Relaxed structures from a DFT study of La on Si's site in SiC (P63mc)

They can include metastable forms and reference structures, such as a clean host or a free molecule. Learned potentials proposed many of the starting structures, and made any amorphous part.

A periodic cell (C92LaSi91, charge +3, atomic moments summing to 2.5 μB), relaxed in r2SCAN:
184
Lattice="1.5389 7.9964 10.0772 10.7724 7.9964 0 -9.2335 10.6619 0" pbc="T T T"
Si -1.585 2.778 0.025
Si 1.584 2.777 0.027
Si 0 5.346 0.014
Si 6.146 5.327 0.009
Si -3.087 5.363 0.013
Si 3.088 5.364 0.016
Si -4.605 7.994 0.011
Si -1.535 7.991 0.016
Si 1.528 7.995 0.014
Si 4.582 7.996 0.016
Si 7.577 7.98 0.024
Si -6.037 10.647 0.029
Si -3.046 10.646 0.017
Si 0.008 10.652 0.015
Si 3.072 10.655 0.015
Si 6.138 10.669 0.012
Si -4.599 13.339 0.013
Si -1.555 13.301 0.014
Si 1.542 13.303 0.012
Si 4.637 13.303 0.013
Si -0.072 15.9 0.027
Si 3.15 15.902 0.027
C 1.539 2.665 1.901
C -0.002 5.332 1.901
C 3.082 5.336 1.901
C -4.618 7.997 1.895
C -1.538 7.992 1.903
C 1.538 7.995 1.902
C 4.611 7.993 1.901
C 7.697 7.995 1.898
C -6.156 10.662 1.903
C -3.072 10.658 1.899
C 0.004 10.659 1.901
C 3.074 10.658 1.901
C 6.153 10.658 1.895
C 9.233 10.659 1.899
C -4.615 13.324 1.896
C -1.538 13.323 1.895
C 1.54 13.329 1.894
C 4.618 13.324 1.895
C 7.688 13.327 1.895
C -3.075 15.992 1.892
C 0.001 15.993 1.9
C 3.078 15.995 1.9
C 1.54 18.659 2.331
Si -1.547 4.459 2.532
Si 1.542 4.461 2.534
Si -3.079 7.106 2.527
Si 0.003 7.113 2.534
Si 3.07 7.112 2.538
Si 6.141 7.099 2.532
Si -4.598 9.766 2.539
Si -1.533 9.77 2.53
Si 1.538 9.768 2.535
Si 4.612 9.773 2.529
Si 7.683 9.777 2.537
Si -6.145 12.444 2.541
Si -3.074 12.434 2.532
Si 0.002 12.436 2.526
Si 3.078 12.436 2.525
Si 6.153 12.435 2.531
Si -4.613 15.102 2.525
Si -1.551 15.091 2.537
Si 1.541 15.094 2.54
Si 4.63 15.092 2.536
Si 10.772 9.853 2.615
Si -0.066 17.729 2.615
Si 3.147 17.731 2.617
C 1.542 4.444 4.42
C 0.001 7.109 4.437
C 3.073 7.111 4.439
C -4.615 9.773 4.426
C -1.54 9.772 4.419
C 1.539 9.769 4.438
C 4.618 9.773 4.419
C 7.694 9.77 4.425
C -6.154 12.438 4.429
C -3.075 12.436 4.421
C 0.003 12.446 4.414
C 3.076 12.446 4.414
C 6.152 12.435 4.422
C 9.222 12.437 4.417
C -4.607 15.1 4.412
C -1.537 15.102 4.423
C 1.539 15.108 4.428
C 4.615 15.103 4.422
C 7.684 15.1 4.414
C -3.074 17.765 4.416
C -0.016 17.758 4.482
C 3.096 17.76 4.484
C 1.539 20.457 4.482
Si -0.011 5.322 5.026
Si -1.555 7.993 5.023
Si 4.627 7.995 5.025
Si -3.075 10.662 5.045
Si -0.005 10.674 5.022
Si 3.081 10.675 5.022
Si 6.153 10.662 5.046
Si -4.607 13.325 5.045
Si -1.538 13.325 5.043
Si 1.54 13.328 5.046
Si 4.616 13.327 5.044
Si 7.684 13.327 5.044
Si -6.141 15.985 5.025
Si -3.074 15.989 5.045
Si 6.152 15.991 5.047
Si 1.537 7.997 5.061
Si 9.215 10.671 5.066
Si -0.003 15.974 5.073
Si 3.082 15.975 5.072
Si -1.553 18.662 5.066
Si 1.54 18.658 5.077
Si 4.636 18.664 5.073
Si 3.094 21.335 5.065
C -3.077 10.661 6.934
C -0.005 10.691 6.905
C 3.084 10.692 6.906
C 6.156 10.662 6.936
C -4.609 13.321 6.931
C -1.541 13.335 6.931
C 1.54 13.328 6.936
C 4.619 13.335 6.931
C 7.691 13.327 6.934
C 10.751 13.308 6.907
C -6.133 15.975 6.907
C -3.076 15.993 6.934
C 3.073 15.987 6.949
C 6.146 15.995 6.932
C 9.206 15.984 6.905
C -4.589 18.651 6.907
C -1.535 18.654 6.943
C -0.009 21.318 6.944
C 3.083 21.324 6.945
C 1.539 7.999 7.048
C 0 15.985 6.951
C 1.542 18.656 6.953
C 4.622 18.659 6.951
Si -0.078 8.931 7.479
Si 3.156 8.932 7.481
Si 1.539 11.557 7.547
Si 9.226 14.213 7.543
Si -7.694 16.795 7.481
Si -4.61 16.88 7.545
Si -1.552 11.568 7.55
Si 4.63 11.569 7.552
Si 7.692 11.552 7.567
Si -3.078 14.218 7.561
Si 0 14.21 7.569
Si 3.079 14.213 7.57
Si 6.154 14.222 7.56
Si -1.538 16.877 7.57
Si 1.537 16.878 7.577
Si 4.61 16.879 7.57
Si 7.673 16.884 7.551
Si 0.002 19.541 7.572
Si 3.081 19.543 7.575
Si 6.161 19.545 7.569
Si -3.058 19.551 7.557
Si 1.531 22.193 7.555
Si 4.631 22.195 7.555
C 3.455 9.103 9.328
C 10.397 17.098 9.326
C 3.078 24.451 9.328
C 1.539 11.54 9.455
C -1.578 11.593 9.45
C 4.655 11.594 9.453
C -3.086 14.225 9.457
C 0.001 14.212 9.464
C 3.078 14.214 9.465
C 6.163 14.227 9.457
C 9.244 14.222 9.45
C -4.625 16.89 9.452
C -1.535 16.875 9.465
C 1.534 16.876 9.468
C 4.6 16.879 9.464
C 7.64 16.892 9.451
C 0.009 19.535 9.464
C 3.079 19.536 9.465
C 6.15 19.537 9.462
C -3.021 19.559 9.455
C -1.531 22.216 9.461
C 1.526 22.16 9.451
C 4.635 22.162 9.452
La 1.542 8.007 10.053

A periodic cell (C92LaSi91, atomic moments summing to 0.6 μB), relaxed in r2SCAN:
184
Lattice="1.5389 7.9964 10.0772 10.7724 7.9964 0 -9.2335 10.6619 0" pbc="T T T"
Si 0 5.327 0.008
Si 6.158 5.335 0.002
Si -3.093 5.36 0.009
Si 3.093 5.357 0.012
Si -4.624 8.003 0.005
Si -1.542 7.988 0.011
Si 1.525 7.991 0.011
Si 4.587 7.999 0.013
Si -3.056 10.646 0.013
Si 0.005 10.646 0.011
Si 3.077 10.647 0.012
Si 6.154 10.662 0.006
Si -4.612 13.335 0.006
Si -1.565 13.283 0.011
Si 1.541 13.288 0.005
Si 4.644 13.289 0.012
Si -0.067 15.867 0.007
Si 3.144 15.873 0.007
C 1.537 2.67 1.898
C -0.003 5.33 1.898
C 3.083 5.339 1.9
C -4.625 8.001 1.893
C -1.542 7.993 1.9
C 1.534 7.993 1.9
C 4.611 7.994 1.901
C 7.7 7.995 1.892
C -6.16 10.665 1.898
C -3.074 10.655 1.899
C 0.003 10.656 1.9
C 3.076 10.657 1.9
C 6.156 10.659 1.896
C 9.232 10.664 1.895
C -4.616 13.324 1.894
C -1.542 13.32 1.895
C 1.539 13.325 1.891
C 4.619 13.324 1.897
C 7.686 13.333 1.896
C -3.071 15.993 1.888
C 0.008 15.998 1.889
C 3.07 16 1.891
C 1.54 18.679 2.26
Si -1.548 4.443 2.521
Si 1.542 4.444 2.523
Si -3.086 7.108 2.525
Si -0.001 7.106 2.531
Si 3.073 7.111 2.536
Si 6.156 7.107 2.522
Si -4.617 9.776 2.531
Si -1.537 9.769 2.53
Si 1.539 9.764 2.536
Si 4.618 9.771 2.527
Si 7.696 9.773 2.528
Si -6.16 12.442 2.53
Si -3.08 12.432 2.529
Si 0 12.435 2.523
Si 3.078 12.435 2.524
Si 6.155 12.434 2.529
Si -4.612 15.101 2.516
Si -1.54 15.099 2.527
Si 1.539 15.1 2.53
Si 4.618 15.103 2.53
Si 10.771 9.798 2.596
Si -0.011 17.774 2.604
Si 3.09 17.777 2.604
C 1.541 4.444 4.415
C -0.002 7.103 4.429
C 3.073 7.107 4.433
C -4.612 9.772 4.425
C -1.537 9.768 4.419
C 1.539 9.764 4.434
C 4.615 9.771 4.419
C 7.692 9.765 4.425
C -6.158 12.434 4.429
C -3.076 12.43 4.421
C 0.002 12.442 4.411
C 3.076 12.443 4.412
C 6.151 12.432 4.423
C 9.215 12.435 4.41
C -4.605 15.094 4.404
C -1.538 15.096 4.418
C 1.538 15.106 4.425
C 4.615 15.099 4.421
C 7.683 15.1 4.414
C -3.079 17.762 4.413
C -0.033 17.747 4.479
C 3.11 17.749 4.482
C 1.537 20.478 4.483
Si -0.017 5.315 5.016
Si -1.551 7.988 5.033
Si 4.623 7.991 5.034
Si -3.072 10.655 5.048
Si -0.001 10.668 5.033
Si 3.078 10.669 5.035
Si 6.153 10.655 5.049
Si -4.612 13.319 5.039
Si -1.538 13.321 5.043
Si 1.539 13.328 5.046
Si 4.615 13.324 5.046
Si 7.685 13.325 5.043
Si -6.14 15.98 5.015
Si -3.075 15.987 5.039
Si 6.151 15.992 5.046
Si 1.538 18.66 5.032
Si 1.534 7.989 5.077
Si 9.22 10.666 5.063
Si -0.007 15.979 5.067
Si 3.082 15.981 5.069
Si -1.553 18.653 5.065
Si 4.63 18.655 5.069
Si 3.083 21.333 5.063
C -3.072 10.654 6.937
C -0.002 10.683 6.904
C 3.077 10.682 6.907
C 6.15 10.657 6.939
C -4.604 13.312 6.927
C -1.54 13.328 6.93
C 1.54 13.326 6.934
C 4.616 13.328 6.933
C 7.687 13.321 6.933
C 10.74 13.288 6.889
C -6.123 15.956 6.888
C -3.076 15.988 6.928
C -0.001 15.98 6.949
C 3.073 15.981 6.949
C 6.146 15.992 6.932
C 9.21 15.977 6.906
C -4.597 18.648 6.908
C -1.543 18.651 6.945
C 1.54 18.653 6.935
C -0.019 21.31 6.944
C 3.085 21.318 6.948
C 1.536 7.974 7.018
C 4.625 18.656 6.951
Si -0.074 8.926 7.542
Si 3.145 8.924 7.548
Si 9.229 14.209 7.543
Si -7.695 16.768 7.458
Si -4.615 16.879 7.544
Si 1.538 11.549 7.558
Si 7.687 11.545 7.57
Si -1.541 11.557 7.569
Si 4.617 11.557 7.57
Si -3.076 14.214 7.561
Si 0 14.207 7.571
Si 3.077 14.21 7.573
Si 6.152 14.218 7.563
Si -1.54 16.874 7.568
Si 1.535 16.878 7.569
Si 4.609 16.876 7.571
Si 7.683 16.875 7.565
Si -3.071 19.542 7.573
Si -0.001 19.531 7.567
Si 3.078 19.536 7.568
Si 6.165 19.537 7.571
Si 1.525 22.18 7.555
Si 4.635 22.183 7.557
C 10.476 17.069 9.342
C 3.079 24.308 9.26
C 3.36 9.064 9.351
C 9.255 14.22 9.445
C -4.636 16.891 9.447
C 1.538 11.548 9.455
C -1.574 11.612 9.463
C 4.647 11.608 9.465
C -3.089 14.232 9.457
C 0 14.214 9.464
C 3.078 14.215 9.466
C 6.166 14.231 9.458
C -1.543 16.871 9.462
C 1.53 16.873 9.464
C 4.594 16.873 9.463
C 7.63 16.88 9.461
C -3.015 19.547 9.466
C 0.008 19.518 9.462
C 3.081 19.522 9.461
C 6.158 19.526 9.463
C 1.508 22.122 9.452
C 4.651 22.126 9.453
C -1.534 22.214 9.462
La 3.064 26.477 10.018
Si -0.048 10.714 10.072
Si 3.121 10.71 10.075
Si 9.167 16.024 10.071
Si -4.557 18.692 10.076

A periodic cell (C92LaSi91, charge +2, atomic moments summing to 1.9 μB), relaxed in r2SCAN:
184
Lattice="1.5389 7.9964 10.0772 10.7724 7.9964 0 -9.2335 10.6619 0" pbc="T T T"
Si 1.577 2.782 0.017
Si -0.007 5.342 0.01
Si 6.147 5.336 0.004
Si -3.094 5.361 0.008
Si 3.086 5.369 0.012
Si -4.613 7.996 0.008
Si -1.539 7.994 0.012
Si 1.524 7.998 0.01
Si 4.581 8.005 0.011
Si -3.041 10.647 0.014
Si -6.031 10.658 0.019
Si 0.008 10.653 0.014
Si 3.074 10.654 0.011
Si 6.147 10.665 0.005
Si -4.598 13.34 0.009
Si -1.56 13.298 0.013
Si 1.539 13.302 0.008
Si 4.641 13.297 0.011
Si -0.08 15.902 0.019
Si 3.147 15.891 0.02
C 1.536 2.663 1.895
C -0.004 5.333 1.9
C 3.078 5.336 1.899
C -4.622 8 1.894
C -1.541 7.997 1.901
C 1.534 7.996 1.899
C 4.607 7.996 1.899
C 7.689 8 1.89
C -6.158 10.664 1.896
C -3.075 10.659 1.898
C 0.001 10.661 1.901
C 3.075 10.661 1.899
C 6.155 10.662 1.894
C 9.226 10.664 1.891
C -4.617 13.325 1.892
C -1.542 13.323 1.895
C 1.537 13.329 1.89
C 4.618 13.325 1.894
C 7.686 13.335 1.894
C -3.078 15.993 1.889
C -0.002 15.995 1.895
C 3.075 15.994 1.895
C 1.532 18.662 2.333
Si -1.552 4.455 2.522
Si 1.538 4.458 2.53
Si -3.08 7.109 2.528
Si 0 7.115 2.532
Si 3.069 7.115 2.533
Si 6.142 7.106 2.521
Si -4.602 9.768 2.537
Si -1.536 9.772 2.532
Si 1.538 9.769 2.532
Si 4.615 9.776 2.524
Si 7.685 9.777 2.533
Si -6.149 12.445 2.537
Si -3.077 12.434 2.531
Si 0 12.437 2.526
Si 3.077 12.439 2.522
Si 6.156 12.438 2.529
Si -4.615 15.103 2.521
Si -1.553 15.093 2.533
Si 1.536 15.094 2.535
Si 4.628 15.094 2.535
Si 10.761 9.853 2.604
Si -0.075 17.738 2.603
Si 3.139 17.735 2.611
C 1.54 4.441 4.417
C 0 7.108 4.436
C 3.074 7.109 4.433
C -4.615 9.775 4.425
C -1.539 9.773 4.422
C 1.538 9.769 4.435
C 4.618 9.775 4.415
C 7.692 9.77 4.426
C -6.157 12.437 4.426
C -3.077 12.435 4.421
C 0 12.444 4.414
C 3.076 12.449 4.41
C 6.152 12.438 4.421
C 9.219 12.436 4.412
C -4.607 15.098 4.409
C -1.539 15.101 4.42
C 1.537 15.108 4.424
C 4.614 15.104 4.421
C 7.685 15.104 4.416
C -3.074 17.765 4.41
C -0.019 17.758 4.476
C 3.097 17.759 4.48
C 1.537 20.458 4.478
Si -0.014 5.321 5.02
Si -1.552 7.995 5.035
Si 4.628 7.995 5.019
Si -3.073 10.661 5.049
Si -0.004 10.671 5.035
Si 3.08 10.677 5.019
Si 6.152 10.664 5.043
Si -4.609 13.324 5.043
Si -1.54 13.325 5.044
Si 1.537 13.327 5.043
Si 4.615 13.329 5.042
Si 7.685 13.33 5.043
Si -6.141 15.983 5.019
Si -3.076 15.99 5.04
Si 6.152 15.993 5.048
Si 1.537 7.996 5.063
Si 9.214 10.672 5.063
Si -0.005 15.975 5.067
Si 3.079 15.975 5.07
Si -1.554 18.661 5.062
Si 1.538 18.657 5.069
Si 4.635 18.662 5.071
Si 3.09 21.333 5.065
C -3.076 10.66 6.937
C -0.004 10.684 6.912
C 3.085 10.695 6.899
C 6.157 10.664 6.934
C -4.609 13.318 6.929
C -1.541 13.335 6.929
C 1.538 13.332 6.933
C 4.617 13.338 6.928
C 7.69 13.327 6.933
C 10.748 13.303 6.898
C -6.129 15.968 6.899
C -3.075 15.993 6.929
C -0.001 15.989 6.945
C 3.073 15.989 6.947
C 6.145 15.995 6.931
C 9.211 15.984 6.912
C -4.583 18.65 6.899
C -1.533 18.655 6.94
C 1.542 18.656 6.947
C 4.621 18.658 6.948
C -0.009 21.318 6.942
C 3.082 21.321 6.946
C 1.546 7.991 7.045
Si -0.083 8.932 7.549
Si 3.158 8.932 7.471
Si 1.535 11.557 7.548
Si 4.627 11.572 7.55
Si 9.227 14.216 7.547
Si -7.693 16.787 7.471
Si -4.61 16.879 7.54
Si -1.547 11.565 7.564
Si 7.692 11.554 7.566
Si -3.077 14.218 7.56
Si -0.002 14.214 7.569
Si 3.076 14.215 7.569
Si 6.153 14.224 7.561
Si -1.538 16.877 7.567
Si 1.536 16.878 7.575
Si 4.61 16.879 7.572
Si 7.677 16.881 7.565
Si 0.004 19.54 7.57
Si 3.081 19.54 7.575
Si 6.161 19.541 7.57
Si -3.055 19.551 7.556
Si 1.53 22.194 7.556
Si 4.632 22.191 7.557
C 3.487 9.124 9.309
C 3.076 24.407 9.312
C 9.239 14.226 9.45
C -4.632 16.895 9.448
C 10.495 17.04 9.364
C 1.532 11.544 9.452
C -1.576 11.609 9.458
C 4.655 11.6 9.45
C -3.09 14.233 9.456
C -0.003 14.218 9.462
C 3.073 14.217 9.463
C 6.159 14.23 9.456
C -1.542 16.876 9.461
C 1.529 16.879 9.466
C 4.591 16.879 9.463
C 7.628 16.884 9.46
C 0.012 19.532 9.462
C 3.079 19.536 9.465
C 6.153 19.534 9.461
C -3.007 19.558 9.454
C 4.641 22.149 9.453
C -1.532 22.219 9.46
C 1.518 22.154 9.453
La -7.619 18.617 10.039
Si -0.064 10.718 10.07
Si 9.155 16.019 10.069

A periodic cell (C48LaSi47, charge +3, net moment 4 μB), relaxed in HSE06:
96
Lattice="0 0 10.0772 9.2335 5.3309 0 0 10.6619 0" pbc="T T T"
Si 4.624 2.671 0.001
Si 1.585 2.774 0.02
Si 0.001 5.322 0.001
Si 3.079 5.333 0.009
Si 6.042 5.311 0.021
Si 1.61 7.91 0.021
Si 4.608 8.003 0.001
Si 7.654 8.104 0.021
Si 3.194 10.648 0.02
Si 6.156 10.664 0.009
Si 7.622 13.239 0.021
C 1.537 2.664 1.892
C 4.615 2.665 1.879
C -0.001 5.332 1.879
C 3.076 5.331 1.883
C 6.155 5.33 1.893
C 1.538 7.999 1.893
C 4.616 7.996 1.879
C 7.695 7.995 1.893
C 3.075 10.662 1.893
C 6.155 10.662 1.883
C 7.693 13.329 1.893
C 9.232 5.33 2.316
Si 3.084 1.782 2.526
Si 4.599 4.433 2.524
Si 1.537 4.459 2.524
Si 3.09 7.099 2.524
Si 6.146 7.112 2.526
Si 4.63 9.765 2.524
Si 7.693 9.79 2.524
Si 6.139 12.43 2.524
Si 9.231 12.43 2.526
Si 7.626 4.404 2.604
Si 9.232 7.183 2.606
Si 1.602 9.736 2.606
C 3.077 1.777 4.41
C 4.608 4.437 4.403
C 1.537 4.452 4.402
C 3.085 7.105 4.402
C 6.155 7.108 4.41
C 4.623 9.769 4.402
C 7.694 9.783 4.402
C 6.146 12.435 4.402
C 9.232 12.44 4.41
C -0.001 1.796 4.481
C 7.678 4.434 4.48
C 1.554 9.766 4.481
Si 1.557 2.692 5.032
Si 4.616 2.666 5.031
Si 0 5.332 5.03
Si 3.077 5.332 5.025
Si 6.124 5.334 5.031
Si 1.552 7.969 5.032
Si 4.616 7.997 5.031
Si 7.676 8.023 5.032
Si 3.109 10.665 5.032
Si 6.155 10.663 5.025
Si 7.681 13.3 5.032
Si 0 0.001 5.069
C 1.549 2.698 6.904
C 4.618 2.667 6.92
C 0 5.33 6.92
C 3.078 5.332 6.909
C 6.124 5.324 6.903
C 1.56 7.974 6.905
C 4.615 7.998 6.92
C 7.685 8.027 6.904
C 3.11 10.655 6.904
C 6.156 10.662 6.909
C 7.671 13.304 6.904
C 0.001 0.001 7.049
Si 1.62 0.936 7.467
Si 0.001 3.559 7.535
Si 3.094 3.57 7.539
Si 6.151 3.552 7.535
Si 1.545 6.2 7.539
Si 4.597 6.227 7.538
Si 7.616 6.265 7.467
Si 3.082 8.884 7.536
Si 6.141 8.9 7.539
Si 7.691 11.53 7.538
Si 4.638 11.557 7.539
Si 9.232 14.126 7.468
C 1.92 1.108 9.318
C 7.319 6.435 9.318
C 9.232 13.787 9.319
C 0.002 3.535 9.442
C 3.12 3.588 9.439
C 6.172 3.563 9.441
C 1.548 6.173 9.438
C 4.572 6.241 9.438
C 3.062 8.897 9.442
C 6.119 8.917 9.438
C 7.69 11.501 9.438
C 4.666 11.571 9.439
La 0.009 0.008 10.029

A periodic cell (C48LaSi47, charge +2, net moment 3 μB), relaxed in HSE06:
96
Lattice="0 0 10.0772 9.2335 5.3309 0 0 10.6619 0" pbc="T T T"
Si 1.571 2.78 0.006
Si 1.607 7.892 0.004
Si 3.195 10.657 0.005
Si 6.15 10.658 -0.001
Si 7.608 13.236 0.006
C 1.529 2.668 1.884
C 4.61 2.672 1.872
C 3.068 5.334 1.877
C 6.147 5.335 1.88
C 1.531 8.003 1.879
C 4.612 8 1.871
C 7.686 8.004 1.881
C 3.07 10.666 1.882
C 6.149 10.669 1.877
C 9.225 10.667 1.871
C 7.689 13.337 1.882
C 9.222 5.339 2.329
Si 3.078 1.787 2.515
Si 4.601 4.445 2.512
Si 1.53 4.462 2.514
Si 3.087 7.103 2.513
Si 6.147 7.113 2.516
Si 4.625 9.767 2.514
Si 7.685 9.785 2.512
Si 6.133 12.436 2.514
Si 9.224 12.433 2.516
Si 7.615 4.418 2.597
Si 9.216 7.189 2.595
Si 1.594 9.742 2.6
C 3.074 1.779 4.402
C 4.609 4.441 4.396
C 1.535 4.455 4.394
C 3.084 7.105 4.393
C 6.153 7.109 4.406
C 4.622 9.769 4.394
C 7.692 9.781 4.396
C 6.143 12.436 4.393
C 9.23 12.442 4.401
C 7.675 4.434 4.475
C 9.231 7.127 4.476
C 1.555 9.764 4.472
Si 1.552 2.693 5.025
Si 4.615 2.669 5.024
Si 3.078 5.332 5.019
Si 6.127 5.337 5.039
Si 1.552 7.969 5.024
Si 4.617 7.996 5.027
Si 7.675 8.019 5.039
Si 3.108 10.665 5.025
Si 6.155 10.662 5.019
Si 9.229 10.663 5.024
Si 7.676 13.302 5.025
Si 9.232 5.331 5.073
C 1.549 2.7 6.895
C 4.618 2.667 6.913
C 0 5.329 6.913
C 3.083 5.332 6.902
C 6.134 5.328 6.907
C 1.563 7.967 6.894
C 4.616 7.997 6.916
C 7.687 8.017 6.907
C 3.112 10.656 6.896
C 6.154 10.658 6.902
C 7.668 13.3 6.893
C 0.008 10.655 7.038
Si -0.001 8.79 7.45
Si 1.617 0.935 7.458
Si 3.094 3.57 7.534
Si 6.152 3.559 7.534
Si 1.548 6.195 7.533
Si 4.606 6.224 7.547
Si 7.619 6.265 7.546
Si 3.083 8.883 7.528
Si 6.146 8.894 7.548
Si 9.229 8.887 7.536
Si 7.687 11.527 7.532
Si 4.639 11.557 7.535
C 1.939 1.13 9.298
C 9.229 13.728 9.289
C 3.117 3.59 9.433
C 6.169 3.573 9.436
C 1.545 6.16 9.432
C 4.562 6.232 9.442
C 7.451 6.368 9.365
C 3.055 8.898 9.434
C 6.118 8.931 9.443
C 9.224 8.871 9.436
C 7.683 11.499 9.431
C 4.666 11.579 9.434
La 0.094 10.593 10.043
Si 4.625 2.682 10.067
Si 3.082 5.334 10.076
Si 6.092 5.363 10.059
Si 4.612 8 10.064
Si 7.637 8.041 10.059
Si 9.225 10.646 10.067

A periodic cell (C48LaSi47, charge +1, net moment 2 μB), relaxed in HSE06:
96
Lattice="0 0 10.0772 9.2335 5.3309 0 0 10.6619 0" pbc="T T T"
C 1.547 2.672 1.881
C 4.623 2.669 1.874
C 0.008 5.338 1.871
C 3.086 5.332 1.88
C 6.168 5.338 1.875
C 1.549 8 1.877
C 4.627 8 1.872
C 7.702 8.004 1.875
C 3.088 10.665 1.882
C 6.161 10.668 1.88
C 7.707 13.334 1.876
C 0.017 0.01 2.327
Si 3.082 1.78 2.515
Si 4.613 4.438 2.509
Si 1.546 4.453 2.51
Si 0.011 7.106 2.513
Si 3.097 7.103 2.508
Si 6.161 7.118 2.512
Si 4.629 9.774 2.51
Si 7.7 9.792 2.507
Si 6.149 12.437 2.509
Si 0.011 1.854 2.587
Si 7.642 4.413 2.598
Si 1.61 9.746 2.588
C 3.079 1.777 4.407
C 4.613 4.438 4.392
C 1.542 4.452 4.396
C 0.005 7.113 4.402
C 3.094 7.104 4.392
C 6.163 7.11 4.401
C 4.626 9.77 4.397
C 7.698 9.79 4.391
C 6.151 12.438 4.393
C 0.002 1.802 4.472
C 7.675 4.431 4.47
C 1.563 9.763 4.473
Si 1.557 2.688 5.041
Si 4.618 2.666 5.028
Si 0.006 5.335 5.026
Si 3.082 5.33 5.021
Si 6.128 5.335 5.03
Si 1.562 7.972 5.028
Si 4.624 7.998 5.027
Si 7.685 8.029 5.027
Si 3.107 10.666 5.043
Si 6.157 10.665 5.021
Si 7.685 13.302 5.03
Si 0.002 0 5.072
C 1.548 2.683 6.909
C 4.618 2.666 6.916
C 0.003 5.333 6.913
C 3.081 5.325 6.903
C 6.124 5.326 6.897
C 1.573 7.97 6.893
C 4.621 7.997 6.914
C 7.689 8.037 6.891
C 3.098 10.66 6.91
C 6.152 10.667 6.903
C 7.675 13.301 6.898
C 9.221 5.324 7.02
Si 0.007 3.558 7.538
Si 6.156 3.554 7.532
Si 1.551 6.199 7.543
Si 4.598 6.225 7.542
Si 7.614 6.278 7.489
Si 0.011 8.786 7.484
Si 3.086 8.888 7.54
Si 6.146 8.904 7.545
Si 7.691 11.529 7.541
Si 1.599 0.923 7.553
Si 3.089 3.559 7.553
Si 4.628 11.556 7.553
C 7.318 6.477 9.3
C 0.036 8.418 9.297
C 1.762 1.018 9.368
C 0.006 3.543 9.436
C 3.12 3.581 9.446
C 6.194 3.576 9.434
C 1.569 6.149 9.437
C 4.55 6.241 9.438
C 3.072 8.896 9.437
C 6.109 8.95 9.438
C 7.682 11.483 9.437
C 4.661 11.574 9.446
La 9.067 15.891 10.037
Si 1.585 2.691 10.055
Si 4.63 2.673 10.064
Si 0.01 5.314 10.061
Si 3.083 5.314 10.076
Si 6.051 5.357 10.06
Si 1.609 7.896 10.062
Si 4.609 8.014 10.061
Si 7.64 8.104 10.058
Si 3.123 10.69 10.056
Si 6.143 10.676 10.075
Si 7.662 13.223 10.063

A periodic cell (C48LaSi47, net moment 1 μB), relaxed in HSE06:
96
Lattice="0 0 10.0772 9.2335 5.3309 0 0 10.6619 0" pbc="T T T"
Si 3.088 5.325 0.005
Si 6.142 10.664 0.005
C 1.539 2.676 1.887
C 4.618 2.678 1.877
C 0.002 5.337 1.877
C 3.08 5.341 1.886
C 6.166 5.343 1.88
C 1.537 8.012 1.877
C 4.62 8.008 1.876
C 7.699 8.008 1.884
C 3.074 10.674 1.883
C 6.156 10.674 1.886
C 7.704 13.343 1.878
C 0.003 0.028 2.242
Si 3.075 1.788 2.515
Si 1.541 4.451 2.513
Si 4.62 4.451 2.51
Si 0.003 7.111 2.508
Si 3.088 7.116 2.51
Si 6.161 7.12 2.513
Si 4.614 9.782 2.511
Si 7.693 9.783 2.512
Si 6.147 12.448 2.51
Si 0.002 1.805 2.59
Si 7.687 4.457 2.594
Si 1.55 9.789 2.591
C 3.073 1.781 4.41
C 4.611 4.441 4.397
C 1.54 4.46 4.4
C 0.002 7.116 4.4
C 3.096 7.104 4.394
C 6.162 7.112 4.407
C 4.624 9.772 4.399
C 7.694 9.792 4.399
C 6.141 12.436 4.394
C 0 1.825 4.48
C 7.662 4.427 4.471
C 1.571 9.759 4.472
Si 0 0.006 5.039
Si 1.545 2.693 5.044
Si 4.61 2.669 5.029
Si 0.001 5.338 5.026
Si 3.082 5.332 5.023
Si 6.135 5.332 5.037
Si 1.564 7.979 5.018
Si 4.627 8 5.028
Si 7.69 8.027 5.04
Si 3.1 10.663 5.041
Si 6.154 10.664 5.023
Si 7.673 13.309 5.019
C 1.548 2.692 6.91
C 4.618 2.666 6.919
C 0.001 5.331 6.916
C 3.081 5.327 6.907
C 6.124 5.328 6.904
C 1.572 7.961 6.883
C 4.617 7.997 6.918
C 7.686 8.03 6.905
C 3.106 10.66 6.908
C 6.152 10.661 6.908
C 7.666 13.292 6.885
C 9.229 15.981 7.001
Si 0.004 8.784 7.439
Si 1.605 0.928 7.539
Si 0.002 3.553 7.548
Si 6.157 3.557 7.534
Si 1.55 6.197 7.542
Si 7.622 6.268 7.525
Si 3.081 8.889 7.536
Si 7.688 11.527 7.542
Si 3.088 3.561 7.557
Si 4.603 6.224 7.554
Si 6.147 8.896 7.556
Si 4.63 11.556 7.556
C 0.013 8.319 9.245
C 1.806 1.057 9.344
C 7.392 6.423 9.329
C 0.002 3.544 9.444
C 3.122 3.597 9.449
C 6.187 3.577 9.434
C 1.56 6.148 9.438
C 4.554 6.242 9.447
C 3.063 8.903 9.435
C 6.112 8.943 9.448
C 7.678 11.476 9.439
C 4.671 11.579 9.45
La 9.192 15.811 9.991
Si 1.585 2.703 10.062
Si 4.628 2.683 10.068
Si 0.001 5.306 10.069
Si 6.087 5.377 10.059
Si 1.615 7.889 10.072
Si 4.609 8.014 10.066
Si 7.644 8.056 10.061
Si 3.132 10.706 10.06
Si 7.632 13.215 10.072
